Relaxed structures from a DFT study of these cases:
- the In-Rh pair (In on Cu's site and Rh on Cu's site) in Cu (Fm-3m); 108-site supercell
- In on Cu's site in Cu (Fm-3m); 108-site supercell
- Rh on Cu's site in Cu (Fm-3m); 108-site supercell

They can include metastable forms, forms that only their symmetry keeps from distorting, and reference structures, such as a clean host or a free molecule. Many lattices were held, and may come from another functional. Learned potentials proposed many of the starting structures, and made any amorphous part.

A supercell with Rh in place of Cu (107 Cu and 1 Rh atoms), relaxed in r2SCAN:
108
Lattice="0 0 10.7158 10.7158 0 0 0 10.7158 0" pbc="T T T"
Cu 0.005 0 0
Cu 3.567 0 0
Rh 7.144 0 0
Cu 1.786 1.79 0
Cu 5.333 1.811 0
Cu 8.955 1.811 0
Cu 0.008 3.58 0
Cu 3.564 3.58 0
Cu 7.144 3.577 0
Cu 1.786 5.358 0
Cu 5.354 5.358 0
Cu 8.934 5.358 0
Cu 0.008 7.136 0
Cu 3.564 7.136 0
Cu 7.144 7.139 0
Cu 1.786 8.926 0
Cu 5.333 8.905 0
Cu 8.955 8.905 0
Cu 1.786 0 1.79
Cu 5.333 0 1.811
Cu 8.955 0 1.811
Cu 0.009 1.792 1.792
Cu 3.563 1.792 1.792
Cu 7.144 1.811 1.811
Cu 1.786 3.577 1.791
Cu 5.351 3.581 1.792
Cu 8.936 3.581 1.792
Cu 0.005 5.358 1.791
Cu 3.567 5.358 1.791
Cu 7.144 5.358 1.79
Cu 1.786 7.139 1.791
Cu 5.351 7.135 1.792
Cu 8.936 7.135 1.792
Cu 0.009 8.923 1.792
Cu 3.563 8.923 1.792
Cu 7.144 8.905 1.811
Cu 0.008 0 3.58
Cu 3.564 0 3.58
Cu 7.144 0 3.577
Cu 1.786 1.791 3.577
Cu 5.351 1.792 3.581
Cu 8.936 1.792 3.581
Cu 0.004 3.576 3.576
Cu 3.568 3.576 3.576
Cu 7.144 3.58 3.58
Cu 1.786 5.358 3.576
Cu 5.353 5.358 3.577
Cu 8.935 5.358 3.577
Cu 0.004 7.14 3.576
Cu 3.568 7.14 3.576
Cu 7.144 7.136 3.58
Cu 1.786 8.925 3.577
Cu 5.351 8.923 3.581
Cu 8.936 8.923 3.581
Cu 1.786 0 5.358
Cu 5.354 0 5.358
Cu 8.934 0 5.358
Cu 0.005 1.791 5.358
Cu 3.567 1.791 5.358
Cu 7.144 1.79 5.358
Cu 1.786 3.576 5.358
Cu 5.353 3.577 5.358
Cu 8.935 3.577 5.358
Cu 0.004 5.358 5.358
Cu 3.568 5.358 5.358
Cu 7.144 5.358 5.358
Cu 1.786 7.14 5.358
Cu 5.353 7.139 5.358
Cu 8.935 7.139 5.358
Cu 0.005 8.925 5.358
Cu 3.567 8.925 5.358
Cu 7.144 8.926 5.358
Cu 0.008 0 7.136
Cu 3.564 0 7.136
Cu 7.144 0 7.139
Cu 1.786 1.791 7.139
Cu 5.351 1.792 7.135
Cu 8.936 1.792 7.135
Cu 0.004 3.576 7.14
Cu 3.568 3.576 7.14
Cu 7.144 3.58 7.136
Cu 1.786 5.358 7.14
Cu 5.353 5.358 7.139
Cu 8.935 5.358 7.139
Cu 0.004 7.14 7.14
Cu 3.568 7.14 7.14
Cu 7.144 7.136 7.136
Cu 1.786 8.925 7.139
Cu 5.351 8.923 7.135
Cu 8.936 8.923 7.135
Cu 1.786 0 8.926
Cu 5.333 0 8.905
Cu 8.955 0 8.905
Cu 0.009 1.792 8.923
Cu 3.563 1.792 8.923
Cu 7.144 1.811 8.905
Cu 1.786 3.577 8.925
Cu 5.351 3.581 8.923
Cu 8.936 3.581 8.923
Cu 0.005 5.358 8.925
Cu 3.567 5.358 8.925
Cu 7.144 5.358 8.926
Cu 1.786 7.139 8.925
Cu 5.351 7.135 8.923
Cu 8.936 7.135 8.923
Cu 0.009 8.923 8.923
Cu 3.563 8.923 8.923
Cu 7.144 8.905 8.905

A supercell with In in place of Cu and Rh in place of Cu (106 Cu, 1 In and 1 Rh atoms), relaxed in r2SCAN:
108
Lattice="0 0 10.7158 10.7158 0 0 0 10.7158 0" pbc="T T T"
Cu 0.031 0.024 0
In 7.12 0.023 0
Cu 1.795 1.797 0
Cu 8.993 1.847 0
Cu 5.293 1.851 0
Cu 0.021 3.592 0
Cu 3.555 3.589 0
Cu 7.146 3.578 0
Cu 1.795 5.349 0
Cu 5.347 5.349 0
Cu 8.936 5.359 0
Cu 0.043 7.101 0
Cu 3.552 7.122 0
Cu 7.12 7.113 0
Cu 1.785 8.924 0
Cu 5.297 8.866 0
Rh 8.978 8.881 0
Cu 3.566 10.714 0
Cu 1.795 0.005 1.795
Cu 0.023 1.806 1.802
Cu 3.556 1.801 1.801
Cu 1.789 3.579 1.796
Cu 5.343 3.588 1.801
Cu 8.943 3.588 1.798
Cu 7.139 5.349 1.795
Cu 0.012 5.351 1.798
Cu 3.564 5.354 1.796
Cu 1.793 7.132 1.798
Cu 5.337 7.121 1.802
Cu 8.94 7.104 1.821
Cu 0.039 8.919 1.821
Cu 3.556 8.917 1.798
Cu 5.286 0.004 1.853
Cu 8.993 0.024 1.862
Cu 7.14 1.857 1.853
Cu 7.12 8.867 1.862
Cu 0.024 0.005 3.597
Cu 3.552 0.003 3.595
Cu 7.14 0.004 3.581
Cu 1.789 1.795 3.581
Cu 5.345 1.799 3.59
Cu 8.942 1.802 3.592
Cu 0.01 3.579 3.582
Cu 3.566 3.577 3.581
Cu 7.141 3.592 3.595
Cu 1.789 5.355 3.58
Cu 5.349 5.355 3.581
Cu 8.936 5.35 3.587
Cu 0.01 7.133 3.586
Cu 3.565 7.134 3.582
Cu 7.139 7.12 3.597
Cu 1.794 8.924 3.587
Cu 5.342 8.918 3.592
Cu 8.94 8.92 3.585
Cu 1.789 0.004 5.358
Cu 5.352 0.003 5.358
Cu 8.934 0 5.358
Cu 0.01 1.795 5.358
Cu 3.566 1.794 5.358
Cu 7.141 1.792 5.358
Cu 1.789 3.576 5.358
Cu 5.35 3.578 5.358
Cu 8.937 3.576 5.358
Cu 0.008 5.355 5.358
Cu 3.568 5.355 5.358
Cu 7.139 5.355 5.358
Cu 1.789 7.136 5.358
Cu 5.349 7.134 5.358
Cu 8.936 7.137 5.358
Cu 0.007 8.924 5.358
Cu 3.568 8.923 5.358
Cu 7.144 8.926 5.358
Cu 0.024 0.005 7.118
Cu 3.552 0.003 7.12
Cu 7.14 0.004 7.135
Cu 1.789 1.795 7.134
Cu 5.345 1.799 7.126
Cu 8.942 1.802 7.124
Cu 0.01 3.579 7.134
Cu 3.566 3.577 7.135
Cu 7.141 3.592 7.12
Cu 1.789 5.355 7.136
Cu 5.349 5.355 7.134
Cu 8.936 5.35 7.129
Cu 0.01 7.133 7.13
Cu 3.565 7.134 7.134
Cu 7.139 7.12 7.118
Cu 1.794 8.924 7.129
Cu 5.342 8.918 7.124
Cu 8.94 8.92 7.131
Cu 1.795 0.005 8.921
Cu 5.286 0.004 8.863
Cu 8.993 0.024 8.854
Cu 0.023 1.806 8.914
Cu 3.556 1.801 8.915
Cu 7.14 1.857 8.863
Cu 1.789 3.579 8.919
Cu 5.343 3.588 8.915
Cu 8.943 3.588 8.917
Cu 7.139 5.349 8.921
Cu 0.012 5.351 8.918
Cu 3.564 5.354 8.919
Cu 1.793 7.132 8.918
Cu 5.337 7.121 8.914
Cu 8.94 7.104 8.894
Cu 0.039 8.919 8.894
Cu 3.556 8.917 8.917
Cu 7.12 8.867 8.854

A supercell with In in place of Cu and Rh in place of Cu (106 Cu, 1 In and 1 Rh atoms), relaxed in r2SCAN:
108
Lattice="0 0 10.7158 10.7158 0 0 0 10.7158 0" pbc="T T T"
Cu 0.004 0 0
Rh 3.575 0 0
In 7.128 0 0
Cu 1.763 1.811 0
Cu 8.987 1.844 0
Cu 5.32 1.881 0
Cu 0.011 3.595 0
Cu 3.55 3.594 0
Cu 7.152 3.586 0
Cu 1.781 5.358 0
Cu 5.354 5.358 0
Cu 8.937 5.358 0
Cu 0.011 7.121 0
Cu 3.55 7.122 0
Cu 7.152 7.13 0
Cu 5.32 8.835 0
Cu 1.763 8.905 0
Cu 8.987 8.872 0
Cu 1.763 0 1.811
Cu 8.987 0 1.844
Cu 0.007 1.802 1.802
Cu 3.559 1.819 1.819
Cu 1.78 3.584 1.797
Cu 5.352 3.598 1.804
Cu 8.942 3.59 1.8
Cu 0.004 5.358 1.796
Cu 3.564 5.358 1.794
Cu 7.149 5.358 1.794
Cu 1.78 7.132 1.797
Cu 5.352 7.118 1.804
Cu 8.942 7.125 1.8
Cu 0.007 8.914 1.802
Cu 3.559 8.897 1.819
Cu 5.32 0 1.881
Cu 7.151 1.851 1.851
Cu 7.151 8.865 1.851
Cu 0.011 0 3.595
Cu 3.55 0 3.594
Cu 7.152 0 3.586
Cu 1.78 1.797 3.584
Cu 5.352 1.804 3.598
Cu 8.942 1.8 3.59
Cu 0.003 3.581 3.581
Cu 3.566 3.584 3.584
Cu 7.148 3.593 3.593
Cu 1.783 5.358 3.579
Cu 5.356 5.358 3.583
Cu 8.937 5.358 3.581
Cu 0.003 7.135 3.581
Cu 3.566 7.131 3.584
Cu 7.148 7.123 3.593
Cu 1.78 8.919 3.584
Cu 5.352 8.911 3.598
Cu 8.942 8.915 3.59
Cu 1.781 0 5.358
Cu 5.354 0 5.358
Cu 8.937 0 5.358
Cu 0.004 1.796 5.358
Cu 3.564 1.794 5.358
Cu 7.149 1.794 5.358
Cu 1.783 3.579 5.358
Cu 5.356 3.583 5.358
Cu 8.937 3.581 5.358
Cu 0.003 5.358 5.358
Cu 3.568 5.358 5.358
Cu 7.148 5.358 5.358
Cu 1.783 7.137 5.358
Cu 5.356 7.133 5.358
Cu 8.937 7.135 5.358
Cu 0.004 8.92 5.358
Cu 3.564 8.922 5.358
Cu 7.149 8.922 5.358
Cu 0.011 0 7.121
Cu 3.55 0 7.122
Cu 7.152 0 7.13
Cu 1.78 1.797 7.132
Cu 5.352 1.804 7.118
Cu 8.942 1.8 7.125
Cu 0.003 3.581 7.135
Cu 3.566 3.584 7.131
Cu 7.148 3.593 7.123
Cu 1.783 5.358 7.137
Cu 5.356 5.358 7.133
Cu 8.937 5.358 7.135
Cu 0.003 7.135 7.135
Cu 3.566 7.131 7.131
Cu 7.148 7.123 7.123
Cu 1.78 8.919 7.132
Cu 5.352 8.911 7.118
Cu 8.942 8.915 7.125
Cu 5.32 0 8.835
Cu 1.763 0 8.905
Cu 8.987 0 8.872
Cu 0.007 1.802 8.914
Cu 3.559 1.819 8.897
Cu 7.151 1.851 8.865
Cu 1.78 3.584 8.919
Cu 5.352 3.598 8.911
Cu 8.942 3.59 8.915
Cu 0.004 5.358 8.92
Cu 3.564 5.358 8.922
Cu 7.149 5.358 8.922
Cu 1.78 7.132 8.919
Cu 5.352 7.118 8.911
Cu 8.942 7.125 8.915
Cu 0.007 8.914 8.914
Cu 3.559 8.897 8.897
Cu 7.151 8.865 8.865

A supercell with In in place of Cu and Rh in place of Cu (106 Cu, 1 In and 1 Rh atoms), relaxed in r2SCAN:
108
Lattice="0 0 10.7158 10.7158 0 0 0 10.7158 0" pbc="T T T"
Cu 1.795 1.791 0.006
Cu 5.296 1.847 0.004
Cu 8.986 1.842 0.001
Cu 0.022 3.594 0.008
Cu 3.554 3.595 0.003
Cu 7.138 3.587 0.009
Cu 1.788 5.36 0.004
Cu 5.35 5.363 0.003
Cu 8.935 5.367 0.006
Cu 0.023 7.126 0.003
Cu 3.552 7.124 0.002
Cu 7.14 7.139 0.003
Cu 1.791 8.922 0.003
Cu 5.293 8.865 0.001
Cu 8.991 8.868 0.004
Cu 0.015 10.71 0.009
Cu 3.567 10.712 0.003
In 7.134 10.706 0.011
Cu 0.017 1.797 1.796
Cu 3.56 1.797 1.795
Cu 7.142 1.846 1.845
Cu 1.789 3.581 1.792
Cu 5.343 3.592 1.798
Cu 8.941 3.589 1.796
Cu 0.009 5.361 1.792
Cu 3.565 5.36 1.793
Cu 7.14 5.364 1.791
Cu 1.788 7.136 1.793
Cu 5.342 7.128 1.798
Cu 8.941 7.132 1.795
Cu 0.02 8.915 1.798
Cu 3.556 8.914 1.798
Cu 7.137 8.862 1.85
Cu 1.792 10.712 1.791
Cu 5.29 10.709 1.85
Cu 8.99 10.714 1.845
Cu 1.795 1.792 3.57
Cu 5.34 1.798 3.579
Cu 8.942 1.798 3.584
Cu 0.011 3.583 3.569
Cu 3.566 3.582 3.575
Cu 7.138 3.596 3.582
Cu 1.788 5.36 3.573
Cu 5.349 5.361 3.577
Cu 8.936 5.367 3.57
Cu 0.01 7.138 3.575
Cu 3.565 7.137 3.578
Cu 7.14 7.124 3.59
Cu 1.789 8.92 3.577
Cu 5.342 8.914 3.588
Cu 8.942 8.912 3.579
Cu 0.024 10.71 3.582
Cu 3.552 10.712 3.59
Cu 7.138 10.71 3.567
Cu 0.032 1.792 5.331
Cu 7.121 1.79 5.332
Cu 8.936 3.604 5.331
Cu 8.934 10.693 5.332
Cu 3.565 1.793 5.356
Cu 1.792 3.581 5.352
Cu 5.345 3.583 5.353
Cu 0.009 5.364 5.352
Cu 3.568 5.361 5.354
Cu 7.14 5.363 5.354
Cu 1.789 7.14 5.354
Cu 5.349 7.137 5.356
Cu 8.937 7.137 5.356
Cu 0.011 8.917 5.353
Cu 3.565 8.921 5.356
Cu 7.14 8.92 5.353
Cu 1.791 10.712 5.354
Cu 5.348 10.712 5.353
Cu 3.553 0 7.124
Cu 1.787 1.793 7.137
Cu 5.345 1.798 7.128
Rh 8.943 1.799 7.127
Cu 0.029 3.601 7.14
Cu 3.565 3.581 7.137
Cu 7.122 3.609 7.128
Cu 1.792 5.364 7.139
Cu 5.347 5.364 7.137
Cu 8.937 5.359 7.137
Cu 0.009 7.137 7.137
Cu 3.567 7.139 7.136
Cu 7.144 7.125 7.124
Cu 1.792 8.919 7.137
Cu 5.343 8.915 7.128
Cu 8.942 8.917 7.128
Cu 0.037 10.694 7.128
Cu 7.123 10.695 7.14
Cu 0.038 1.796 8.945
Cu 3.557 1.799 8.919
Cu 7.114 1.849 8.897
Cu 1.793 3.584 8.929
Cu 5.337 3.596 8.924
Cu 8.939 3.61 8.945
Cu 0.012 5.365 8.929
Cu 3.564 5.362 8.926
Cu 7.139 5.367 8.93
Cu 1.79 7.136 8.926
Cu 5.343 7.128 8.92
Cu 8.943 7.129 8.919
Cu 0.024 8.909 8.924
Cu 3.556 8.914 8.92
Cu 7.139 8.861 8.874
Cu 1.795 10.711 8.93
Cu 5.289 10.711 8.874
Cu 8.993 10.686 8.897
